Relaxed structures from a DFT study of the etch step *ReF5 + *F → ReF6(g) (the Re is an adatom, and takes F from the terrace) on Re(0001) with 3.8 F per nm² on its terrace

They can include metastable forms and reference structures, such as a clean host or a free molecule. Learned potentials proposed many of the starting structures, and made any amorphous part.

A slab (F9Re65), relaxed in r2SCAN+rVV10 with the first 32 atoms held:
74
Lattice="11.006 0 0 -5.503 9.5315 0 0 0 22.5" pbc="T T F"
Re 0 1.589 6
Re 2.752 1.589 6
Re 5.503 1.589 6
Re 8.255 1.589 6
Re -1.376 3.971 6
Re 1.376 3.971 6
Re 4.127 3.971 6
Re 6.879 3.971 6
Re -2.752 6.354 6
Re 0 6.354 6
Re 2.752 6.354 6
Re 5.503 6.354 6
Re -4.127 8.737 6
Re -1.376 8.737 6
Re 1.376 8.737 6
Re 4.127 8.737 6
Re 1.376 0.794 8.226
Re 4.127 0.794 8.226
Re 6.879 0.794 8.226
Re 9.63 0.794 8.226
Re 0 3.177 8.226
Re 2.752 3.177 8.226
Re 5.503 3.177 8.226
Re 8.255 3.177 8.226
Re -1.376 5.56 8.226
Re 1.376 5.56 8.226
Re 4.127 5.56 8.226
Re 6.879 5.56 8.226
Re -2.752 7.943 8.226
Re 0 7.943 8.226
Re 2.752 7.943 8.226
Re 5.503 7.943 8.226
Re -0.001 1.587 10.495
Re 2.75 1.582 10.535
Re 5.499 1.592 10.517
Re 8.245 1.597 10.539
Re -1.386 3.965 10.499
Re 1.385 3.966 10.461
Re 4.135 3.985 10.534
Re -2.764 6.357 10.501
Re 0.004 6.373 10.516
Re -4.124 8.738 10.497
Re -1.369 8.729 10.526
Re 1.365 8.72 10.549
Re 4.124 8.724 10.482
Re 6.876 3.969 10.568
Re 5.497 6.342 10.56
Re 2.765 6.351 10.559
Re -0.021 3.167 12.549
Re -1.398 5.569 12.542
Re 1.31 0.743 12.628
Re 4.184 0.783 12.613
Re 6.803 0.787 12.597
Re 9.682 0.777 12.559
Re 2.749 3.201 12.575
Re 5.455 3.171 12.634
Re 1.27 5.461 12.644
Re 6.927 5.583 12.645
Re -2.729 7.925 12.574
Re 5.515 8.025 12.576
Re 8.287 3.23 12.669
Re 4.016 5.51 12.721
Re -0.016 7.95 12.71
Re 2.777 8.04 12.719
F 2.709 1.558 14.069
F 8.279 1.561 14.054
F 5.62 6.506 14.056
F 6.873 3.975 14.178
Re 1.841 6.785 14.682
F 0.808 5.094 14.814
F 3.456 5.596 14.859
F 0.197 7.867 14.914
F 2.902 8.462 14.858
F 1.931 6.72 16.575

A slab (F9Re65), relaxed in r2SCAN+rVV10 with the first 32 atoms held:
74
Lattice="11.006 0 0 -5.503 9.5315 0 0 0 22.5" pbc="T T F"
Re 0 1.589 6
Re 2.752 1.589 6
Re 5.503 1.589 6
Re 8.255 1.589 6
Re -1.376 3.971 6
Re 1.376 3.971 6
Re 4.127 3.971 6
Re 6.879 3.971 6
Re -2.752 6.354 6
Re 0 6.354 6
Re 2.752 6.354 6
Re 5.503 6.354 6
Re -4.127 8.737 6
Re -1.376 8.737 6
Re 1.376 8.737 6
Re 4.127 8.737 6
Re 1.376 0.794 8.226
Re 4.127 0.794 8.226
Re 6.879 0.794 8.226
Re 9.63 0.794 8.226
Re 0 3.177 8.226
Re 2.752 3.177 8.226
Re 5.503 3.177 8.226
Re 8.255 3.177 8.226
Re -1.376 5.56 8.226
Re 1.376 5.56 8.226
Re 4.127 5.56 8.226
Re 6.879 5.56 8.226
Re -2.752 7.943 8.226
Re 0 7.943 8.226
Re 2.752 7.943 8.226
Re 5.503 7.943 8.226
Re 4.129 8.721 10.438
Re 0.003 1.591 10.466
Re 2.761 1.573 10.536
Re 8.25 1.599 10.497
Re -1.385 3.97 10.507
Re 1.389 3.974 10.462
Re 4.144 3.982 10.498
Re -2.763 6.35 10.517
Re 2.756 6.347 10.542
Re 5.503 6.348 10.55
Re 0.008 6.367 10.532
Re -1.36 8.738 10.531
Re -4.148 8.758 10.51
Re 5.504 1.591 10.552
Re 6.875 3.971 10.572
Re 1.365 8.725 10.552
Re 9.693 0.818 12.518
Re 2.735 3.19 12.544
Re -2.723 7.93 12.517
Re 6.895 0.799 12.587
Re -0.018 3.118 12.551
Re 8.305 3.158 12.631
Re -1.397 5.56 12.576
Re 4.041 5.572 12.646
Re 5.547 7.924 12.619
Re 4.068 0.745 12.686
Re 1.426 0.792 12.698
Re 5.42 3.254 12.652
Re 1.275 5.432 12.686
Re 6.864 5.659 12.716
Re 0.014 7.906 12.71
Re 2.841 8.114 12.68
F 5.511 1.6 14.111
F 6.885 3.982 14.138
F 2.655 0.544 14.382
F 6.357 6.976 14.365
Re 2.021 6.8 14.655
F 1.036 5.078 14.835
F 3.76 5.795 14.801
F 2.917 8.569 14.821
F 0.301 7.794 14.876
F 2.109 6.759 16.545

A slab (F9Re65, net moment 1.1 μB), relaxed in r2SCAN+rVV10 with the first 32 atoms held:
74
Lattice="11.006 0 0 -5.503 9.5315 0 0 0 22.5" pbc="T T F"
Re 0 1.589 6
Re 2.752 1.589 6
Re 5.503 1.589 6
Re 8.255 1.589 6
Re -1.376 3.971 6
Re 1.376 3.971 6
Re 4.127 3.971 6
Re 6.879 3.971 6
Re -2.752 6.354 6
Re 0 6.354 6
Re 2.752 6.354 6
Re 5.503 6.354 6
Re -4.127 8.737 6
Re -1.376 8.737 6
Re 1.376 8.737 6
Re 4.127 8.737 6
Re 1.376 0.794 8.226
Re 4.127 0.794 8.226
Re 6.879 0.794 8.226
Re 9.63 0.794 8.226
Re 0 3.177 8.226
Re 2.752 3.177 8.226
Re 5.503 3.177 8.226
Re 8.255 3.177 8.226
Re -1.376 5.56 8.226
Re 1.376 5.56 8.226
Re 4.127 5.56 8.226
Re 6.879 5.56 8.226
Re -2.752 7.943 8.226
Re 0 7.943 8.226
Re 2.752 7.943 8.226
Re 5.503 7.943 8.226
Re 4.13 8.723 10.435
Re 0.003 1.591 10.463
Re 2.761 1.572 10.535
Re 8.248 1.597 10.497
Re -1.385 3.97 10.506
Re 1.39 3.972 10.463
Re 4.143 3.982 10.502
Re -2.764 6.35 10.519
Re 2.757 6.346 10.543
Re 0.007 6.366 10.534
Re -1.361 8.737 10.534
Re -4.148 8.758 10.513
Re 5.504 1.591 10.554
Re 6.874 3.971 10.572
Re 5.501 6.349 10.554
Re 1.364 8.724 10.554
Re 9.694 0.814 12.513
Re -0.017 3.114 12.548
Re 2.735 3.189 12.545
Re -2.723 7.931 12.52
Re 6.899 0.799 12.59
Re 8.306 3.159 12.632
Re -1.399 5.56 12.575
Re 5.543 7.921 12.622
Re 4.067 0.745 12.684
Re 1.43 0.795 12.7
Re 5.42 3.252 12.653
Re 1.269 5.427 12.667
Re 4.038 5.57 12.659
Re 6.861 5.658 12.716
Re 0.015 7.903 12.715
Re 2.836 8.116 12.66
F 5.516 1.596 14.113
F 6.887 3.978 14.14
F 2.645 0.482 14.381
F 6.356 6.987 14.367
Re 2.036 6.791 14.687
F 1.02 5.094 14.824
F 3.766 5.791 14.826
F 2.946 8.544 14.818
F 0.312 7.784 14.879
F 2.09 6.769 16.578

A slab (F9Re65), relaxed in r2SCAN+rVV10 with the first 32 atoms held:
74
Lattice="11.006 0 0 -5.503 9.5315 0 0 0 22.5" pbc="T T F"
Re 0 1.589 6
Re 2.752 1.589 6
Re 5.503 1.589 6
Re 8.255 1.589 6
Re -1.376 3.971 6
Re 1.376 3.971 6
Re 4.127 3.971 6
Re 6.879 3.971 6
Re -2.752 6.354 6
Re 0 6.354 6
Re 2.752 6.354 6
Re 5.503 6.354 6
Re -4.127 8.737 6
Re -1.376 8.737 6
Re 1.376 8.737 6
Re 4.127 8.737 6
Re 1.376 0.794 8.226
Re 4.127 0.794 8.226
Re 6.879 0.794 8.226
Re 9.63 0.794 8.226
Re 0 3.177 8.226
Re 2.752 3.177 8.226
Re 5.503 3.177 8.226
Re 8.255 3.177 8.226
Re -1.376 5.56 8.226
Re 1.376 5.56 8.226
Re 4.127 5.56 8.226
Re 6.879 5.56 8.226
Re -2.752 7.943 8.226
Re 0 7.943 8.226
Re 2.752 7.943 8.226
Re 5.503 7.943 8.226
Re 0 1.592 10.544
Re 2.751 1.584 10.55
Re 5.498 1.593 10.499
Re 8.251 1.592 10.539
Re -1.382 3.965 10.503
Re 1.382 3.96 10.472
Re 4.13 3.989 10.527
Re 6.874 3.973 10.53
Re -2.765 6.359 10.496
Re 0.005 6.38 10.503
Re -4.122 8.739 10.506
Re -1.367 8.731 10.523
Re 1.364 8.721 10.539
Re 4.122 8.729 10.493
Re 2.767 6.351 10.556
Re 5.493 6.351 10.553
Re -1.409 5.555 12.526
Re 4.188 0.792 12.605
Re 6.806 0.807 12.572
Re 9.665 0.754 12.601
Re -0.007 3.216 12.605
Re 2.762 3.219 12.592
Re 5.488 3.192 12.596
Re 8.226 3.26 12.633
Re 1.279 5.49 12.616
Re 6.935 5.543 12.622
Re -2.734 7.942 12.578
Re 5.515 7.996 12.583
Re 1.358 0.716 12.67
Re 4.04 5.498 12.746
Re -0.021 7.953 12.697
Re 2.764 8.037 12.706
F 8.239 1.584 14.037
F 2.761 1.575 14.082
F 5.638 6.465 14.064
F 0.005 1.616 14.159
Re 1.799 6.81 14.677
F 0.801 5.099 14.809
F 3.429 5.61 14.838
F 2.864 8.488 14.848
F 0.167 7.894 14.917
F 1.958 6.712 16.563

A slab (F9Re65, net moment 1.2 μB), relaxed in r2SCAN+rVV10 with the first 32 atoms held:
74
Lattice="11.006 0 0 -5.503 9.5315 0 0 0 22.5" pbc="T T F"
Re 0 1.589 6
Re 2.752 1.589 6
Re 5.503 1.589 6
Re 8.255 1.589 6
Re -1.376 3.971 6
Re 1.376 3.971 6
Re 4.127 3.971 6
Re 6.879 3.971 6
Re -2.752 6.354 6
Re 0 6.354 6
Re 2.752 6.354 6
Re 5.503 6.354 6
Re -4.127 8.737 6
Re -1.376 8.737 6
Re 1.376 8.737 6
Re 4.127 8.737 6
Re 1.376 0.794 8.226
Re 4.127 0.794 8.226
Re 6.879 0.794 8.226
Re 9.63 0.794 8.226
Re 0 3.177 8.226
Re 2.752 3.177 8.226
Re 5.503 3.177 8.226
Re 8.255 3.177 8.226
Re -1.376 5.56 8.226
Re 1.376 5.56 8.226
Re 4.127 5.56 8.226
Re 6.879 5.56 8.226
Re -2.752 7.943 8.226
Re 0 7.943 8.226
Re 2.752 7.943 8.226
Re 5.503 7.943 8.226
Re 0 1.592 10.544
Re 2.751 1.584 10.55
Re 5.497 1.594 10.501
Re 8.25 1.59 10.54
Re -1.382 3.966 10.506
Re 1.381 3.959 10.47
Re 4.129 3.991 10.529
Re 6.873 3.973 10.53
Re -2.766 6.359 10.499
Re 0.002 6.378 10.506
Re -4.121 8.739 10.505
Re -1.367 8.732 10.525
Re 1.363 8.723 10.539
Re 4.123 8.73 10.493
Re 2.765 6.352 10.556
Re 5.491 6.352 10.555
Re -1.412 5.558 12.532
Re 4.188 0.791 12.607
Re 6.807 0.808 12.575
Re 9.667 0.752 12.601
Re -0.006 3.217 12.603
Re 2.762 3.221 12.589
Re 5.486 3.192 12.598
Re 8.226 3.261 12.634
Re 1.27 5.488 12.602
Re 6.931 5.543 12.625
Re -2.733 7.942 12.58
Re 5.514 7.997 12.581
Re 1.361 0.716 12.67
Re -0.019 7.948 12.701
Re 2.761 8.043 12.684
Re 4.037 5.506 12.751
F 8.242 1.58 14.041
F 2.761 1.576 14.083
F 5.636 6.473 14.067
F 0.003 1.619 14.156
Re 1.827 6.785 14.715
F 0.794 5.1 14.813
F 2.889 8.458 14.841
F 3.444 5.601 14.869
F 0.191 7.866 14.917
F 1.934 6.709 16.605

A slab (F9Re65, net moment 1.1 μB), relaxed in r2SCAN+rVV10 with the first 32 atoms held:
74
Lattice="11.006 0 0 -5.503 9.5315 0 0 0 22.5" pbc="T T F"
Re 0 1.589 6
Re 2.752 1.589 6
Re 5.503 1.589 6
Re 8.255 1.589 6
Re -1.376 3.971 6
Re 1.376 3.971 6
Re 4.127 3.971 6
Re 6.879 3.971 6
Re -2.752 6.354 6
Re 0 6.354 6
Re 2.752 6.354 6
Re 5.503 6.354 6
Re -4.127 8.737 6
Re -1.376 8.737 6
Re 1.376 8.737 6
Re 4.127 8.737 6
Re 1.376 0.794 8.226
Re 4.127 0.794 8.226
Re 6.879 0.794 8.226
Re 9.63 0.794 8.226
Re 0 3.177 8.226
Re 2.752 3.177 8.226
Re 5.503 3.177 8.226
Re 8.255 3.177 8.226
Re -1.376 5.56 8.226
Re 1.376 5.56 8.226
Re 4.127 5.56 8.226
Re 6.879 5.56 8.226
Re -2.752 7.943 8.226
Re 0 7.943 8.226
Re 2.752 7.943 8.226
Re 5.503 7.943 8.226
Re 0 1.588 10.494
Re 2.751 1.581 10.534
Re 5.498 1.592 10.518
Re 8.244 1.595 10.54
Re -1.386 3.967 10.501
Re 1.384 3.966 10.46
Re 4.133 3.986 10.536
Re -2.765 6.357 10.504
Re 0.002 6.373 10.52
Re -4.122 8.737 10.497
Re -1.37 8.729 10.527
Re 1.364 8.721 10.55
Re 4.125 8.725 10.483
Re 6.875 3.969 10.569
Re 5.496 6.343 10.563
Re 2.764 6.351 10.561
Re -0.021 3.167 12.548
Re -1.4 5.569 12.549
Re 1.312 0.744 12.627
Re 4.184 0.782 12.615
Re 6.806 0.788 12.597
Re 9.684 0.776 12.557
Re 2.748 3.202 12.572
Re 5.454 3.171 12.636
Re 1.262 5.459 12.629
Re 6.925 5.582 12.646
Re -2.727 7.926 12.576
Re 5.515 8.025 12.575
Re 8.286 3.229 12.672
Re 4.016 5.515 12.728
Re -0.016 7.946 12.716
Re 2.776 8.045 12.696
F 2.708 1.557 14.071
F 8.282 1.558 14.058
F 5.618 6.511 14.061
F 6.873 3.972 14.18
Re 1.868 6.764 14.718
F 0.817 5.089 14.811
F 2.919 8.441 14.847
F 3.47 5.586 14.889
F 0.218 7.848 14.913
F 1.906 6.722 16.613

A slab (F3Re64), relaxed in r2SCAN+rVV10 with the first 32 atoms held:
67
Lattice="11.006 0 0 -5.503 9.5315 0 0 0 22.5" pbc="T T F"
Re 0 1.589 6
Re 2.752 1.589 6
Re 5.503 1.589 6
Re 8.255 1.589 6
Re -1.376 3.971 6
Re 1.376 3.971 6
Re 4.127 3.971 6
Re 6.879 3.971 6
Re -2.752 6.354 6
Re 0 6.354 6
Re 2.752 6.354 6
Re 5.503 6.354 6
Re -4.127 8.737 6
Re -1.376 8.737 6
Re 1.376 8.737 6
Re 4.127 8.737 6
Re 1.376 0.794 8.226
Re 4.127 0.794 8.226
Re 6.879 0.794 8.226
Re 9.63 0.794 8.226
Re 0 3.177 8.226
Re 2.752 3.177 8.226
Re 5.503 3.177 8.226
Re 8.255 3.177 8.226
Re -1.376 5.56 8.226
Re 1.376 5.56 8.226
Re 4.127 5.56 8.226
Re 6.879 5.56 8.226
Re -2.752 7.943 8.226
Re 0 7.943 8.226
Re 2.752 7.943 8.226
Re 5.503 7.943 8.226
Re 0.001 1.585 10.52
Re 5.502 1.589 10.533
Re -1.38 3.967 10.523
Re 1.376 3.97 10.518
Re 4.125 3.968 10.522
Re -2.757 6.357 10.519
Re -0.003 6.352 10.511
Re 2.75 6.359 10.519
Re 5.504 6.35 10.511
Re -4.125 8.742 10.513
Re -1.38 8.739 10.513
Re 1.379 8.739 10.52
Re 4.121 8.739 10.512
Re 2.745 1.585 10.554
Re 8.253 1.592 10.566
Re 6.881 3.969 10.566
Re 6.813 0.739 12.643
Re 1.304 0.76 12.643
Re 4.187 0.761 12.624
Re 9.688 0.76 12.617
Re -0.003 3.205 12.595
Re 2.757 3.228 12.624
Re 5.461 3.178 12.631
Re -1.346 5.578 12.599
Re 1.364 5.551 12.605
Re 4.108 5.572 12.599
Re 6.861 5.623 12.633
Re -2.753 7.91 12.598
Re -0.007 7.95 12.586
Re 2.76 7.917 12.615
Re 5.507 7.938 12.569
Re 8.315 3.21 12.671
F 2.749 1.544 14.092
F 8.257 1.513 14.11
F 6.868 4.006 14.141

A slab (F9Re65), relaxed in r2SCAN+rVV10 with the first 32 atoms held:
74
Lattice="11.006 0 0 -5.503 9.5315 0 0 0 22.5" pbc="T T F"
Re 0 1.589 6
Re 2.752 1.589 6
Re 5.503 1.589 6
Re 8.255 1.589 6
Re -1.376 3.971 6
Re 1.376 3.971 6
Re 4.127 3.971 6
Re 6.879 3.971 6
Re -2.752 6.354 6
Re 0 6.354 6
Re 2.752 6.354 6
Re 5.503 6.354 6
Re -4.127 8.737 6
Re -1.376 8.737 6
Re 1.376 8.737 6
Re 4.127 8.737 6
Re 1.376 0.794 8.226
Re 4.127 0.794 8.226
Re 6.879 0.794 8.226
Re 9.63 0.794 8.226
Re 0 3.177 8.226
Re 2.752 3.177 8.226
Re 5.503 3.177 8.226
Re 8.255 3.177 8.226
Re -1.376 5.56 8.226
Re 1.376 5.56 8.226
Re 4.127 5.56 8.226
Re 6.879 5.56 8.226
Re -2.752 7.943 8.226
Re 0 7.943 8.226
Re 2.752 7.943 8.226
Re 5.503 7.943 8.226
Re 0.006 1.583 10.505
Re 2.765 1.59 10.523
Re 5.503 1.586 10.509
Re 8.256 1.595 10.525
Re -1.376 3.971 10.529
Re 1.4 3.955 10.498
Re 4.113 3.975 10.52
Re 6.886 3.969 10.512
Re 2.748 6.346 10.521
Re -2.751 6.362 10.497
Re -0.005 6.393 10.503
Re 5.488 6.354 10.499
Re -4.117 8.738 10.543
Re 1.366 8.726 10.54
Re 4.12 8.726 10.505
Re -1.373 8.747 10.569
Re 6.907 0.819 12.591
Re 9.621 0.778 12.584
Re 1.367 0.893 12.631
Re 4.153 0.887 12.632
Re 0.028 3.105 12.592
Re 5.52 3.164 12.572
Re 8.198 3.158 12.643
Re 1.247 5.499 12.611
Re -1.423 5.589 12.576
Re 6.875 5.562 12.564
Re 5.51 7.95 12.556
Re 2.777 3.221 12.657
Re 4.199 5.569 12.672
Re -2.738 7.861 12.661
Re 0.12 7.905 12.711
Re 2.784 7.966 12.657
F -1.379 3.967 14.081
F -4.093 8.798 14.108
F -1.346 8.788 14.08
F 0.794 5.176 14.734
Re 2.508 6.128 14.718
F 2.829 4.054 14.753
F 0.91 7.481 14.772
F 4.432 5.803 14.869
F 3.211 7.942 14.879
F 2.369 5.995 16.621

A slab (F9Re65), relaxed in r2SCAN+rVV10 with the first 32 atoms held:
74
Lattice="11.006 0 0 -5.503 9.5315 0 0 0 22.5" pbc="T T F"
Re 0 1.589 6
Re 2.752 1.589 6
Re 5.503 1.589 6
Re 8.255 1.589 6
Re -1.376 3.971 6
Re 1.376 3.971 6
Re 4.127 3.971 6
Re 6.879 3.971 6
Re -2.752 6.354 6
Re 0 6.354 6
Re 2.752 6.354 6
Re 5.503 6.354 6
Re -4.127 8.737 6
Re -1.376 8.737 6
Re 1.376 8.737 6
Re 4.127 8.737 6
Re 1.376 0.794 8.226
Re 4.127 0.794 8.226
Re 6.879 0.794 8.226
Re 9.63 0.794 8.226
Re 0 3.177 8.226
Re 2.752 3.177 8.226
Re 5.503 3.177 8.226
Re 8.255 3.177 8.226
Re -1.376 5.56 8.226
Re 1.376 5.56 8.226
Re 4.127 5.56 8.226
Re 6.879 5.56 8.226
Re -2.752 7.943 8.226
Re 0 7.943 8.226
Re 2.752 7.943 8.226
Re 5.503 7.943 8.226
Re 6.914 3.992 10.426
Re -0.01 1.586 10.503
Re 2.759 1.593 10.532
Re 5.503 1.572 10.546
Re 8.241 1.578 10.522
Re -1.365 3.982 10.542
Re 1.389 3.966 10.508
Re 4.114 3.979 10.546
Re 5.487 6.348 10.523
Re -2.737 6.358 10.543
Re 0.002 6.356 10.51
Re 2.756 6.36 10.53
Re -4.134 8.729 10.504
Re 1.383 8.738 10.53
Re -1.374 8.752 10.509
Re 4.124 8.735 10.571
Re 1.348 0.778 12.55
Re 9.612 0.819 12.633
Re 0.005 3.145 12.581
Re 8.232 3.15 12.56
Re 5.554 3.205 12.554
Re 1.388 5.581 12.571
Re 6.842 5.554 12.562
Re 0.024 7.944 12.571
Re 5.515 7.916 12.633
Re -2.776 7.965 12.581
Re 4.045 0.737 12.697
Re 6.845 0.817 12.692
Re 2.66 3.136 12.695
Re 4.129 5.518 12.69
Re -1.307 5.6 12.719
Re 2.688 7.907 12.652
F -1.359 3.944 14.133
F -2.767 6.383 14.131
F 4.116 8.731 14.137
Re 4.515 2.611 14.735
F 6.112 1.248 14.772
F 6.209 3.588 14.79
F 4.133 4.669 14.779
F 3.793 0.792 14.888
F 2.578 2.893 14.887
F 4.704 2.709 16.632

A slab (F9Re65), relaxed in r2SCAN+rVV10 with the first 32 atoms held:
74
Lattice="11.006 0 0 -5.503 9.5315 0 0 0 22.5" pbc="T T F"
Re 0 1.589 6
Re 2.752 1.589 6
Re 5.503 1.589 6
Re 8.255 1.589 6
Re -1.376 3.971 6
Re 1.376 3.971 6
Re 4.127 3.971 6
Re 6.879 3.971 6
Re -2.752 6.354 6
Re 0 6.354 6
Re 2.752 6.354 6
Re 5.503 6.354 6
Re -4.127 8.737 6
Re -1.376 8.737 6
Re 1.376 8.737 6
Re 4.127 8.737 6
Re 1.376 0.794 8.226
Re 4.127 0.794 8.226
Re 6.879 0.794 8.226
Re 9.63 0.794 8.226
Re 0 3.177 8.226
Re 2.752 3.177 8.226
Re 5.503 3.177 8.226
Re 8.255 3.177 8.226
Re -1.376 5.56 8.226
Re 1.376 5.56 8.226
Re 4.127 5.56 8.226
Re 6.879 5.56 8.226
Re -2.752 7.943 8.226
Re 0 7.943 8.226
Re 2.752 7.943 8.226
Re 5.503 7.943 8.226
Re 6.91 4.033 10.431
Re 5.482 1.524 10.484
Re -0.01 1.592 10.49
Re 2.762 1.591 10.513
Re -1.365 3.987 10.541
Re 1.384 3.965 10.509
Re 4.122 3.974 10.514
Re -0.001 6.36 10.514
Re 2.761 6.358 10.519
Re -4.128 8.735 10.515
Re -1.393 8.727 10.504
Re 1.377 8.746 10.539
Re 4.139 8.748 10.518
Re 8.232 1.582 10.566
Re 5.505 6.344 10.559
Re -2.743 6.362 10.595
Re 5.618 3.105 12.418
Re 1.328 0.78 12.554
Re 9.61 0.768 12.637
Re -0.006 3.136 12.597
Re 2.66 3.167 12.641
Re 8.248 3.189 12.562
Re 1.37 5.593 12.572
Re 2.736 7.92 12.567
Re 5.487 7.948 12.599
Re -2.755 8.015 12.617
Re 0.019 7.993 12.578
Re 4.076 0.794 12.671
Re 4.117 5.527 12.674
Re 6.781 5.504 12.722
Re -1.294 5.61 12.702
Re 6.928 0.819 12.945
F -1.35 3.951 14.148
F -2.764 6.424 14.107
F 8.364 0.464 14.417
F 6.375 2.095 14.649
Re 4.608 3.329 14.696
F 4.133 1.381 14.814
F 2.647 3.234 14.826
F 6.232 4.536 14.774
F 3.989 5.191 14.868
F 4.986 3.135 16.559
